Relaxed point defects in ZnO2 (Pa-3)

Each is one defect in a periodic cell, named by the atoms that it adds and removes. Nearby atoms may have rearranged, and its site needn't be the most stable one. Unless it was free, the lattice is the bulk crystal's, which may come from another functional.

Zn in place of one O atom (O63Zn33, charge +2), loosely relaxed in r2SCAN:
96
Lattice="9.7453 0 0 0 9.7453 0 0 0 9.7453" pbc="T T T"
Zn 4.92 0.001 -0.001
Zn 7.265 2.477 0.002
Zn 0.001 4.92 0.002
Zn 4.901 4.917 -0.001
Zn 2.455 7.305 0.005
O 4.424 2.016 0.375
O 7.761 4.436 0.445
O 2.868 4.471 0.394
O 4.45 6.905 0.44
O 9.336 6.926 0.472
O 2.899 9.347 0.549
O 7.759 9.338 0.459
O 9.549 2.031 0.576
Zn 1.578 1.585 1.584
O 6.805 2 1.976
O 0.375 4.424 2.017
O 5.269 4.405 1.982
O 1.977 6.804 1.999
O 6.919 6.911 2.001
O 5.326 9.28 2.004
O 0.575 9.55 2.029
Zn 4.737 2.438 2.425
Zn 2.426 4.738 2.436
Zn 7.235 4.928 2.44
Zn 4.935 7.238 2.446
Zn 7.306 0.007 2.454
Zn 0.003 7.266 2.476
O 2.663 2.664 2.667
Zn 9.372 2.661 2.651
Zn 2.65 9.373 2.656
O 4.408 5.258 2.847
O 4.473 0.396 2.867
O 9.347 0.551 2.898
O 7.504 2.919 2.91
O 9.27 5.288 2.886
O 2.91 7.505 2.917
O 7.779 7.763 2.87
O 2.017 0.375 4.421
O 6.905 0.442 4.45
O 5.258 2.847 4.408
O 1.983 5.269 4.405
O 5.301 7.735 4.442
O 0.446 7.76 4.436
O 0.395 2.869 4.472
O 6.874 5.322 4.458
Zn 2.436 2.425 4.74
Zn 0.003 0 4.919
Zn 4.919 0 4.899
Zn 7.238 2.447 4.935
Zn 0.001 4.904 4.917
Zn 4.869 4.869 4.868
Zn 2.44 7.235 4.927
Zn 7.311 7.314 4.89
O 4.404 1.983 5.269
O 9.28 2.006 5.326
O 2.849 4.408 5.257
O 7.737 4.443 5.299
O 4.458 6.874 5.321
O 9.328 6.904 5.302
O 2.888 9.27 5.284
O 7.754 9.318 5.313
O 2.001 1.976 6.806
O 6.911 2 6.918
O 0.441 4.45 6.905
O 5.322 4.457 6.873
O 2.001 6.919 6.91
O 6.901 6.899 6.9
O 0.473 9.337 6.925
O 5.301 9.329 6.902
Zn 4.928 2.44 7.236
Zn 2.447 4.936 7.237
Zn 2.479 0.002 7.259
Zn 0.007 2.454 7.306
Zn 7.314 4.89 7.311
Zn 4.891 7.311 7.313
Zn 9.744 7.318 7.314
Zn 7.314 9.743 7.317
O 2.918 2.91 7.507
O 4.444 5.3 7.734
O 4.436 0.445 7.759
O 9.339 0.459 7.758
O 7.762 2.871 7.779
O 9.318 5.314 7.753
O 2.872 7.78 7.76
O 7.76 7.76 7.76
O 6.926 0.472 9.337
O 0.55 2.899 9.348
O 5.288 2.885 9.27
O 2.005 5.325 9.28
O 6.903 5.301 9.329
O 0.459 7.758 9.338
O 5.314 7.753 9.317
Zn 2.659 2.649 9.376
O 2.029 0.577 9.554
Zn 7.317 7.314 9.743
Zn 9.681 9.681 9.68

Zn in place of one O atom (O63Zn33, charge -2), loosely relaxed in r2SCAN:
96
Lattice="9.7453 0 0 0 9.7453 0 0 0 9.7453" pbc="T T T"
Zn 4.862 0.002 0.004
Zn 4.938 4.916 0.007
Zn 2.436 7.281 0.022
Zn 0.068 4.76 0.172
O 9.249 1.944 0.304
O 2.994 4.444 0.33
O 4.369 2.017 0.431
O 7.768 4.414 0.437
O 9.346 6.832 0.422
O 4.448 6.908 0.44
O 7.716 9.32 0.415
O 2.846 9.338 0.506
O 0.986 3.636 1.666
O 0.305 9.283 1.948
O 6.759 1.993 1.973
O 5.409 4.532 1.993
O 2 6.773 1.987
O 6.875 6.949 1.974
O 5.279 9.301 1.982
Zn 1.866 2.094 2.319
Zn 4.891 2.498 2.482
Zn 9.315 2.612 2.45
Zn 2.449 4.84 2.487
Zn 7.374 5 2.502
Zn 9.67 7.21 2.49
Zn 4.927 7.306 2.453
Zn 2.463 9.4 2.542
Zn 7.233 9.74 2.452
O 9.172 0.456 2.741
O 4.407 0.404 2.842
O 4.538 5.378 2.848
O 7.507 2.886 2.898
O 9.205 5.385 2.895
O 2.892 7.564 2.885
O 7.685 7.809 2.87
O 3.222 3.126 3.092
O 1.745 0.913 3.767
O 0.299 2.977 4.417
O 6.818 0.418 4.467
O 6.826 5.313 4.529
O 2.021 5.372 4.506
O 5.336 7.699 4.462
O 0.44 7.797 4.453
O 5.385 2.849 4.56
Zn 0.172 0.074 4.738
Zn 9.69 4.98 4.734
Zn 2.522 2.439 4.871
Zn 7.299 2.405 4.946
Zn 4.844 4.81 4.854
Zn 7.327 7.316 4.876
Zn 4.74 9.681 4.924
Zn 2.483 7.364 4.987
O 9.288 2.015 5.269
O 7.721 4.446 5.34
O 4.526 6.796 5.325
O 9.317 6.973 5.343
O 7.761 9.334 5.275
O 4.49 1.981 5.364
O 2.856 4.498 5.376
O 2.982 9.14 5.433
O 2.016 1.99 6.814
O 0.412 4.465 6.847
O 0.449 9.337 6.826
O 6.866 1.993 6.912
O 5.316 4.434 6.917
O 6.904 6.89 6.903
O 2.006 6.87 6.977
O 5.359 9.313 6.963
Zn 9.726 2.443 7.207
Zn 2.49 9.692 7.189
Zn 4.88 2.436 7.318
Zn 2.415 4.894 7.307
Zn 7.339 4.885 7.311
Zn 0.012 7.304 7.317
Zn 4.869 7.317 7.293
Zn 7.342 9.742 7.281
O 9.321 0.422 7.705
O 2.857 2.876 7.667
O 7.727 2.873 7.739
O 4.465 0.427 7.789
O 4.459 5.312 7.76
O 9.335 5.287 7.785
O 2.875 7.705 7.845
O 7.764 7.747 7.764
O 0.358 2.763 9.146
O 6.856 0.432 9.302
O 5.257 2.858 9.318
O 2.025 5.275 9.314
O 6.929 5.297 9.32
O 0.446 7.721 9.315
O 5.309 7.749 9.31
O 2.011 0.499 9.403
Zn 2.388 2.55 9.577
Zn 7.266 2.437 9.699
Zn 7.337 7.314 9.743
Zn 9.731 9.721 9.708

Zn in place of one O atom (O63Zn33, charge -4), loosely relaxed in r2SCAN:
96
Lattice="9.7453 0 0 0 9.7453 0 0 0 9.7453" pbc="T T T"
Zn 7.298 7.324 0.004
Zn 4.735 0.252 0.09
O 9.252 1.93 0.285
O 2.989 4.438 0.307
Zn 0.09 4.734 0.252
O 7.814 4.455 0.449
O 4.479 6.839 0.417
O 9.329 6.809 0.42
O 2.744 9.153 0.401
O 7.69 9.307 0.42
O 3.643 1.727 0.978
O 0.977 3.651 1.731
O 0.284 9.252 1.927
O 6.77 2.001 2.002
O 5.421 4.533 2.002
O 2.003 6.775 2
O 6.881 6.942 1.992
O 5.267 9.302 2
Zn 2.151 2.159 2.158
Zn 4.852 2.518 2.416
Zn 4.928 7.31 2.42
Zn 2.505 9.465 2.43
Zn 9.457 2.438 2.494
Zn 2.416 4.863 2.522
Zn 7.392 4.969 2.504
Zn 9.673 7.234 2.474
Zn 7.2 9.744 2.451
O 9.156 0.405 2.741
O 4.565 5.412 2.84
O 7.601 2.863 2.892
O 9.192 5.444 2.929
O 2.892 7.608 2.86
O 7.675 7.821 2.88
O 4.444 0.309 2.991
O 3.249 3.255 3.254
O 1.735 0.978 3.647
O 0.309 2.987 4.437
O 6.841 0.418 4.478
O 6.822 5.323 4.52
O 2.002 5.423 4.535
O 5.34 7.721 4.468
O 0.45 7.816 4.455
O 5.41 2.839 4.565
Zn 0.259 0.092 4.73
Zn 9.691 4.989 4.736
Zn 4.802 4.802 4.802
Zn 2.523 2.413 4.858
Zn 7.309 2.42 4.929
Zn 7.326 7.322 4.874
Zn 2.505 7.395 4.962
Zn 4.74 9.69 4.989
O 9.301 2 5.263
O 7.722 4.468 5.339
O 4.52 6.823 5.323
O 9.321 6.998 5.345
O 7.779 9.331 5.287
O 4.534 2.003 5.424
O 2.841 4.565 5.41
O 2.93 9.197 5.449
O 2.001 2 6.772
O 0.417 4.477 6.839
O 5.324 4.516 6.823
O 0.424 9.33 6.807
O 6.94 1.993 6.882
O 1.993 6.882 6.938
O 6.904 6.902 6.902
O 5.346 9.32 6.997
Zn 9.743 2.452 7.198
Zn 2.475 9.673 7.238
Zn 7.325 0.004 7.297
Zn 2.42 4.928 7.308
Zn 7.323 4.875 7.324
Zn 0.005 7.298 7.323
Zn 4.875 7.323 7.322
Zn 4.966 2.505 7.394
O 2.86 2.891 7.603
O 9.307 0.423 7.687
O 7.818 2.881 7.677
O 4.47 5.338 7.721
O 4.457 0.45 7.814
O 9.331 5.288 7.776
O 2.881 7.676 7.818
O 7.762 7.761 7.761
O 0.404 2.743 9.155
O 5.436 2.919 9.2
O 1.929 0.284 9.252
O 6.809 0.423 9.328
O 2.001 5.263 9.299
O 6.995 5.345 9.32
O 0.423 7.688 9.305
O 5.289 7.775 9.33
Zn 2.434 2.497 9.459
Zn 7.232 2.475 9.674
Zn 4.988 4.736 9.691
Zn 2.453 7.194 9.742
Zn 9.686 9.686 9.684

Zn in place of one O atom (O63Zn33, charge +1, atomic moments summing to 0.8 μB), loosely relaxed in r2SCAN:
96
Lattice="9.7453 0 0 0 9.7453 0 0 0 9.7453" pbc="T T T"
Zn 4.877 4.885 0.001
O 4.4 2.007 0.427
O 9.319 2.01 0.434
O 2.84 4.387 0.414
O 7.742 4.428 0.432
O 4.429 6.888 0.43
O 9.318 6.877 0.435
O 2.858 9.314 0.437
O 7.735 9.322 0.437
Zn 2.012 2.014 2.01
O 6.815 1.997 1.998
O 0.428 4.4 2.007
O 5.328 4.479 1.987
O 2 6.813 1.996
O 6.905 6.898 1.99
O 0.433 9.318 2.008
O 5.277 9.313 1.996
Zn 7.296 4.92 2.436
Zn 4.925 7.304 2.432
Zn 9.736 7.276 2.435
Zn 7.287 9.73 2.434
Zn 4.883 2.491 2.495
Zn 9.45 2.497 2.46
Zn 2.497 4.883 2.491
Zn 2.458 9.449 2.496
O 4.389 0.416 2.841
O 9.313 0.438 2.856
O 7.606 2.89 2.886
O 9.311 5.268 2.866
O 4.507 5.356 2.862
O 2.886 7.607 2.888
O 7.755 7.747 2.865
O 3.056 3.056 3.057
O 2.006 0.428 4.399
O 6.887 0.43 4.429
O 0.416 2.841 4.39
O 0.433 7.74 4.428
O 5.304 7.753 4.443
O 5.356 2.862 4.506
O 1.988 5.328 4.479
O 6.887 5.306 4.451
Zn 4.885 0.001 4.876
Zn 7.303 2.433 4.925
Zn 2.491 2.495 4.884
Zn 0.002 4.877 4.885
Zn 4.869 4.869 4.868
Zn 2.436 7.296 4.92
Zn 7.307 7.306 4.879
Zn 9.738 9.733 4.875
O 4.479 1.988 5.327
O 9.312 1.997 5.278
O 7.754 4.444 5.304
O 4.45 6.888 5.306
O 9.318 6.886 5.296
O 2.866 9.311 5.267
O 7.737 9.31 5.295
O 2.864 4.507 5.355
O 1.997 1.999 6.814
O 6.9 1.99 6.904
O 0.431 4.43 6.887
O 5.306 4.45 6.887
O 1.99 6.905 6.898
O 6.884 6.883 6.883
O 0.434 9.318 6.876
O 5.296 9.319 6.885
Zn 4.921 2.436 7.295
Zn 9.73 2.435 7.287
Zn 2.433 4.926 7.303
Zn 7.306 4.88 7.307
Zn 4.88 7.307 7.305
Zn 9.732 7.309 7.308
Zn 2.436 9.737 7.275
Zn 7.308 9.732 7.308
O 2.89 2.887 7.605
O 4.428 0.433 7.74
O 9.323 0.438 7.734
O 9.311 5.296 7.736
O 7.743 7.743 7.742
O 2.866 7.757 7.746
O 7.747 2.866 7.755
O 4.444 5.304 7.752
O 2.008 0.433 9.318
O 6.877 0.435 9.318
O 0.439 2.857 9.313
O 5.269 2.866 9.31
O 1.997 5.277 9.313
O 6.886 5.296 9.319
O 0.437 7.734 9.322
O 5.296 7.736 9.309
Zn 2.497 2.457 9.448
Zn 7.278 2.436 9.735
Zn 9.734 4.876 9.738
Zn 2.435 7.288 9.729
Zn 7.307 7.309 9.731
Zn 4.877 9.738 9.733
Zn 9.732 9.733 9.732

O in place of one Zn atom (O65Zn31, charge +2), loosely relaxed in r2SCAN:
96
Lattice="9.7453 0 0 0 9.7453 0 0 0 9.7453" pbc="T T T"
Zn 2.446 2.445 0.016
Zn 2.451 7.289 0
O 4.447 1.991 0.421
O 9.316 2.074 0.423
O 2.859 4.442 0.431
O 7.757 4.461 0.421
O 4.441 6.889 0.427
O 9.339 6.883 0.39
O 2.809 9.345 0.404
O 7.774 9.347 0.407
O 1.997 1.998 1.997
O 6.9 1.992 1.987
O 5.306 4.441 1.996
O 0.426 4.455 1.994
O 1.99 6.897 1.991
O 6.895 6.9 1.978
O 0.405 9.327 2.04
O 5.293 9.318 1.977
Zn 2.447 0.013 2.446
Zn 7.294 0.003 2.447
Zn 4.876 2.444 2.44
Zn 0.011 2.454 2.444
Zn 2.445 4.874 2.445
Zn 7.299 4.876 2.439
Zn -0.001 7.296 2.446
Zn 4.872 7.301 2.441
O 4.448 0.432 2.85
O 7.756 2.855 2.848
O 7.751 7.76 2.842
O 9.343 0.41 2.853
O 2.859 2.859 2.856
O 4.446 5.303 2.859
O 9.316 5.309 2.856
O 2.849 7.758 2.851
O 1.996 0.424 4.447
O 6.887 0.431 4.438
O 0.433 2.858 4.442
O 5.303 2.862 4.44
O 2 5.305 4.443
O 6.884 5.303 4.438
O 5.304 7.745 4.436
O 0.425 7.758 4.455
Zn 0.001 0 4.869
Zn 4.874 -0.001 4.869
Zn 2.448 2.441 4.874
Zn 7.3 2.445 4.869
Zn 0.001 4.873 4.869
Zn 4.874 4.873 4.869
Zn 2.446 7.3 4.871
Zn 7.3 7.305 4.867
O 4.443 1.999 5.303
O 9.322 1.986 5.285
O 2.863 4.442 5.301
O 7.748 4.44 5.297
O 4.444 6.883 5.298
O 9.315 6.887 5.299
O 2.86 9.314 5.302
O 7.751 9.321 5.293
O 1.996 1.984 6.898
O 6.898 1.986 6.888
O 0.431 4.436 6.884
O 5.301 4.441 6.88
O 1.99 6.89 6.892
O 6.888 6.886 6.884
O 0.403 9.334 6.887
O 5.299 9.313 6.889
Zn 0.003 2.449 7.294
Zn 4.875 2.442 7.298
Zn 2.447 4.868 7.302
Zn 7.302 4.87 7.295
Zn 4.871 7.301 7.3
Zn 9.735 7.29 7.296
Zn 2.452 9.742 7.292
Zn 7.299 9.732 7.295
O 9.344 0.415 7.703
O 7.757 2.847 7.748
O 4.441 5.303 7.742
O 9.321 5.29 7.745
O 7.749 7.746 7.743
O 4.453 0.426 7.761
O 2.853 2.844 7.762
O 2.846 7.753 7.754
O 1.969 0.397 9.333
O 6.936 0.4 9.334
O 0.409 2.863 9.348
O 5.305 2.855 9.312
O 1.989 5.285 9.318
O 6.887 5.304 9.308
O 0.431 7.673 9.318
O 5.299 7.754 9.318
Zn 4.873 0 9.742
Zn 7.296 2.456 9.742
Zn 0.001 4.872 9.742
Zn 4.874 4.873 9.741
Zn 7.3 7.301 9.724
O 0.002 9.743 9.739

O in place of one Zn atom (O65Zn31, charge -2, atomic moments summing to 1.8 μB), relaxed in r2SCAN:
96
Lattice="9.7453 0 0 0 9.7453 0 0 0 9.7453" pbc="T T T"
Zn 7.329 2.42 0.002
O 4.454 2.03 0.438
O 2.881 4.408 0.428
O 7.705 4.47 0.405
O 9.326 6.816 0.4
O 4.42 6.88 0.428
O 2.979 9.33 0.398
O 9.261 2.194 0.467
O 7.553 9.263 0.474
O 0.229 9.605 0.585
O 0.72 9.055 1.611
O 2.011 1.991 2.006
O 6.833 2.072 2.003
O 0.436 4.407 2.025
O 5.277 4.464 1.999
O 2.028 6.842 2.011
O 6.88 6.86 1.998
O 5.351 9.331 2.042
Zn 2.52 0.04 2.427
Zn 7.439 0.066 2.431
Zn 9.683 2.336 2.447
Zn 4.876 2.447 2.439
Zn 2.429 4.843 2.432
Zn 7.297 4.884 2.416
Zn 9.729 7.227 2.408
Zn 4.884 7.331 2.422
O 7.764 7.718 2.842
O 4.458 0.434 2.881
O 2.872 2.85 2.869
O 7.644 2.958 2.879
O 4.423 5.323 2.863
O 9.319 5.279 2.869
O 2.856 7.744 2.855
O 9.136 0.623 3.093
O 2.027 0.419 4.407
O 5.295 2.867 4.448
O 2.011 5.311 4.435
O 6.863 5.326 4.44
O 0.434 7.726 4.387
O 5.287 7.727 4.425
O 6.788 0.419 4.503
O 0.441 2.916 4.476
Zn 9.684 0.056 4.805
Zn 7.363 2.377 4.84
Zn 4.861 0.001 4.902
Zn 2.407 2.435 4.877
Zn 4.873 4.863 4.868
Zn 9.735 4.868 4.885
Zn 2.428 7.315 4.86
Zn 7.307 7.325 4.856
O 4.412 2.026 5.305
O 2.866 4.449 5.298
O 7.718 4.447 5.288
O 4.432 6.869 5.292
O 9.322 6.877 5.267
O 2.875 9.311 5.293
O 7.659 9.29 5.331
O 9.327 2.119 5.393
O 2.01 6.872 6.845
O 0.415 9.337 6.759
O 2.017 2.011 6.879
O 6.864 2.018 6.868
O 0.427 4.441 6.877
O 5.291 4.442 6.876
O 6.865 6.865 6.855
O 5.325 9.307 6.887
Zn 7.365 0.004 7.345
Zn 4.873 2.416 7.311
Zn 2.413 4.875 7.313
Zn 7.307 4.867 7.298
Zn 4.87 7.319 7.3
Zn 9.734 7.36 7.279
Zn 2.378 9.737 7.314
Zn 9.742 2.397 7.38
O 9.304 0.44 7.637
O 4.433 0.418 7.716
O 2.878 2.88 7.727
O 7.706 2.882 7.741
O 4.427 5.309 7.727
O 9.292 5.304 7.71
O 2.86 7.738 7.709
O 7.728 7.721 7.716
O 0.491 7.499 9.204
O 6.839 0.436 9.307
O 2.215 0.47 9.263
O 0.435 2.929 9.313
O 5.312 2.879 9.312
O 2.032 5.291 9.326
O 6.854 5.346 9.297
O 5.28 7.72 9.295
Zn 4.918 0.01 9.744
Zn 2.412 2.42 9.741
Zn 4.869 4.876 9.734
Zn 9.738 4.864 9.734
Zn 2.418 7.335 9.74
Zn 7.33 7.337 9.729

O in place of one Zn atom (O65Zn31, charge -4), loosely relaxed in r2SCAN:
96
Lattice="9.7453 0 0 0 9.7453 0 0 0 9.7453" pbc="T T T"
Zn 7.267 2.432 0.002
Zn 4.863 4.878 0.001
Zn 4.942 9.73 0.014
Zn 2.37 2.365 0.074
Zn 9.735 4.843 0.056
O 2.996 9.256 0.334
O 4.43 2 0.449
O 2.878 4.379 0.43
O 7.675 4.473 0.422
O 9.341 6.832 0.406
O 4.442 6.861 0.385
O 0.587 0.364 0.468
O 9.163 2.294 0.545
O 7.617 9.286 0.472
O 0.79 9.243 1.377
O 2.152 6.797 1.908
O 6.794 2.072 2.011
O 0.437 4.424 2.038
O 5.279 4.412 1.998
O 6.898 6.854 1.98
O 5.343 9.35 2.034
O 2.003 1.972 2.054
Zn 7.437 0.067 2.418
Zn 2.437 4.853 2.438
Zn 7.304 4.884 2.429
Zn 0.027 7.345 2.375
Zn 4.97 7.315 2.397
Zn 4.818 2.385 2.479
Zn 9.705 2.365 2.504
O 3.056 7.654 2.715
Zn 2.257 9.565 2.695
O 7.757 7.721 2.84
O 4.38 0.385 2.87
O 2.859 2.868 2.885
O 7.615 2.955 2.878
O 4.443 5.288 2.862
O 9.323 5.331 2.854
O 9.112 0.657 3.073
O 0.868 8.211 3.831
O 2.005 5.301 4.443
O 6.826 5.269 4.443
O 5.336 7.7 4.441
O 6.783 0.425 4.495
O 2.126 0.589 4.538
O 5.289 2.867 4.461
O 0.411 2.99 4.519
Zn 9.693 9.661 4.744
Zn 7.367 2.359 4.844
Zn 2.28 7.332 4.785
Zn 2.399 2.513 4.933
Zn 4.861 4.883 4.869
Zn 9.679 4.963 4.938
Zn 7.433 7.261 4.897
Zn 4.873 9.719 4.874
O 4.423 2.028 5.332
O 7.632 4.359 5.302
O 2.87 4.465 5.325
O 4.39 6.885 5.262
O 7.656 9.288 5.313
O 2.927 9.37 5.334
O 9.328 2.11 5.392
O 9.161 6.706 5.494
O 0.402 9.321 6.746
O 2.02 6.858 6.808
O 2.009 2 6.933
O 6.841 1.999 6.885
O 5.273 4.432 6.883
O 6.773 6.851 6.928
O 5.321 9.313 6.883
O 0.421 4.369 6.964
Zn 9.672 7.277 7.235
Zn 2.364 9.699 7.244
Zn 4.853 2.419 7.315
Zn 2.382 4.868 7.335
Zn 7.322 4.885 7.286
Zn 4.832 7.312 7.279
Zn 7.347 9.737 7.32
Zn 9.72 2.37 7.381
O 9.279 0.431 7.603
O 4.446 0.419 7.73
O 4.4 5.285 7.737
O 2.864 7.713 7.691
O 7.653 7.724 7.747
O 2.857 2.859 7.805
O 7.68 2.872 7.75
O 9.28 5.172 7.842
O 2.3 0.376 9.206
O 0.463 7.516 9.152
O 6.852 0.436 9.308
O 5.274 2.865 9.324
O 2.017 5.255 9.335
O 6.842 5.352 9.304
O 5.302 7.719 9.276
O 0.407 2.862 9.362
Zn 2.388 7.303 9.697
Zn 7.366 7.358 9.73

O in place of one Zn atom (O65Zn31, charge +1, atomic moments summing to 0.8 μB), relaxed in r2SCAN:
96
Lattice="9.7453 0 0 0 9.7453 0 0 0 9.7453" pbc="T T T"
Zn 2.428 2.427 0.004
O 4.458 2.016 0.43
O 2.871 4.429 0.425
O 7.73 4.452 0.419
O 9.327 6.836 0.411
O 4.43 6.879 0.421
O 2.91 9.33 0.41
O 9.29 2.143 0.454
O 7.604 9.287 0.458
O 2.01 2.01 2.008
O 6.886 2.006 2.01
O 5.303 4.443 2.002
O 0.433 4.454 2.013
O 2.012 6.882 2.004
O 6.883 6.873 2.002
O 5.291 9.322 2.013
O 0.461 9.285 2.146
Zn 2.429 0.006 2.425
Zn 7.321 0.002 2.427
Zn 0.002 2.43 2.422
Zn 4.878 2.44 2.439
Zn 2.443 4.875 2.438
Zn 7.308 4.867 2.434
Zn 4.877 7.309 2.434
Zn 9.743 7.316 2.416
O 4.429 0.429 2.865
O 9.334 0.419 2.903
O 2.867 2.868 2.865
O 7.741 2.865 2.867
O 4.446 5.304 2.86
O 9.322 5.313 2.862
O 2.869 7.739 2.862
O 7.738 7.734 2.858
O 6.88 0.425 4.428
O 0.428 2.868 4.422
O 5.305 2.863 4.441
O 2.005 5.304 4.442
O 6.884 5.301 4.439
O 5.302 7.74 4.439
O 2.015 0.434 4.455
O 0.42 7.728 4.452
Zn 0.001 0 4.869
Zn 4.874 -0.001 4.869
Zn 2.442 2.442 4.874
Zn 7.31 2.437 4.873
Zn 0.002 4.873 4.869
Zn 4.874 4.873 4.868
Zn 2.437 7.309 4.867
Zn 7.306 7.305 4.866
O 4.446 2.005 5.3
O 9.327 2.016 5.287
O 2.864 4.445 5.301
O 7.743 4.442 5.298
O 4.442 6.882 5.298
O 9.319 6.876 5.318
O 2.867 9.321 5.312
O 7.733 9.312 5.284
O 0.412 9.325 6.834
O 2.01 2.01 6.881
O 6.878 2.005 6.879
O 0.425 4.431 6.877
O 5.301 4.44 6.878
O 2.005 6.88 6.873
O 6.88 6.876 6.875
O 5.317 9.316 6.874
Zn 0.004 2.428 7.323
Zn 4.87 2.435 7.305
Zn 2.438 4.877 7.307
Zn 7.305 4.869 7.302
Zn 4.869 7.305 7.301
Zn 9.742 7.316 7.319
Zn 2.424 9.742 7.313
Zn 7.317 9.737 7.316
O 9.286 0.459 7.593
O 4.455 0.423 7.727
O 2.864 2.87 7.738
O 7.734 2.862 7.736
O 4.444 5.301 7.735
O 9.314 5.29 7.726
O 2.861 7.738 7.731
O 7.736 7.734 7.733
O 6.837 0.415 9.33
O 2.142 0.458 9.283
O 0.419 2.909 9.328
O 5.316 2.865 9.318
O 2.018 5.293 9.321
O 6.877 5.315 9.315
O 0.456 7.602 9.286
O 5.288 7.728 9.31
O 0.001 0 9.74
Zn 4.874 0 9.742
Zn 7.319 2.422 9.743
Zn 0.002 4.872 9.742
Zn 4.874 4.872 9.741
Zn 2.426 7.324 9.744
Zn 7.318 7.317 9.737

O in place of one Zn atom (O65Zn31, charge -1, atomic moments summing to 0.9 μB), loosely relaxed in r2SCAN:
96
Lattice="9.7453 0 0 0 9.7453 0 0 0 9.7453" pbc="T T T"
O 4.452 2.023 0.436
O 2.879 4.415 0.43
O 7.715 4.462 0.411
O 9.337 6.83 0.416
O 4.425 6.878 0.426
O 2.944 9.327 0.419
O 9.267 2.16 0.471
O 7.573 9.268 0.48
O 0.24 9.599 0.533
O 0.558 9.237 1.69
O 2.008 1.994 2.006
O 6.852 2.047 2.007
O 0.44 4.432 2.013
O 5.282 4.465 2.001
O 2.004 6.882 2.003
O 6.889 6.866 1.998
O 5.33 9.327 2.03
Zn 2.535 0.044 2.431
Zn 7.366 0.041 2.434
Zn 9.713 2.4 2.43
Zn 4.877 2.454 2.431
Zn 2.431 4.861 2.428
Zn 7.298 4.874 2.415
Zn 9.731 7.221 2.42
Zn 4.884 7.324 2.42
O 7.766 7.728 2.842
O 4.47 0.445 2.884
O 2.868 2.855 2.865
O 7.685 2.915 2.882
O 4.422 5.325 2.861
O 9.312 5.276 2.873
O 2.851 7.763 2.853
O 9.183 0.574 3.043
O 2.01 0.42 4.403
O 0.437 2.891 4.442
O 5.294 2.874 4.443
O 2.008 5.311 4.433
O 6.868 5.319 4.432
O 0.428 7.736 4.391
O 5.289 7.734 4.423
O 6.834 0.429 4.47
Zn 4.873 0.001 4.898
Zn 9.701 0.028 4.87
Zn 2.42 2.433 4.874
Zn 7.314 2.425 4.874
Zn 4.869 4.874 4.869
Zn 9.742 4.863 4.886
Zn 2.428 7.319 4.862
Zn 7.304 7.321 4.854
O 4.426 2.02 5.302
O 9.318 2.062 5.327
O 2.865 4.446 5.294
O 7.726 4.452 5.29
O 4.431 6.878 5.29
O 9.318 6.881 5.268
O 2.867 9.316 5.28
O 7.693 9.299 5.315
O 0.426 9.316 6.805
O 2.011 2.003 6.875
O 6.863 2.015 6.874
O 0.427 4.419 6.874
O 5.296 4.438 6.872
O 2.007 6.868 6.852
O 6.87 6.869 6.854
O 5.325 9.309 6.88
Zn 7.365 0.003 7.347
Zn 4.868 2.419 7.314
Zn 2.419 4.869 7.31
Zn 7.311 4.872 7.303
Zn 4.873 7.314 7.298
Zn 9.735 7.334 7.296
Zn 2.392 9.733 7.306
Zn 9.74 2.381 7.361
O 4.437 0.415 7.719
O 9.303 0.437 7.65
O 2.869 2.871 7.729
O 7.718 2.88 7.736
O 4.433 5.303 7.725
O 9.306 5.294 7.713
O 2.862 7.734 7.712
O 7.732 7.723 7.719
O 0.481 7.543 9.241
O 6.844 0.43 9.32
O 2.187 0.451 9.28
O 0.43 2.901 9.323
O 5.311 2.876 9.313
O 2.025 5.286 9.32
O 6.864 5.337 9.302
O 5.281 7.727 9.296
Zn 4.907 0.006 9.738
Zn 2.417 2.424 9.74
Zn 7.325 2.418 9.739
Zn 4.874 4.876 9.732
Zn 9.74 4.859 9.729
Zn 2.43 7.317 9.73
Zn 7.325 7.333 9.732
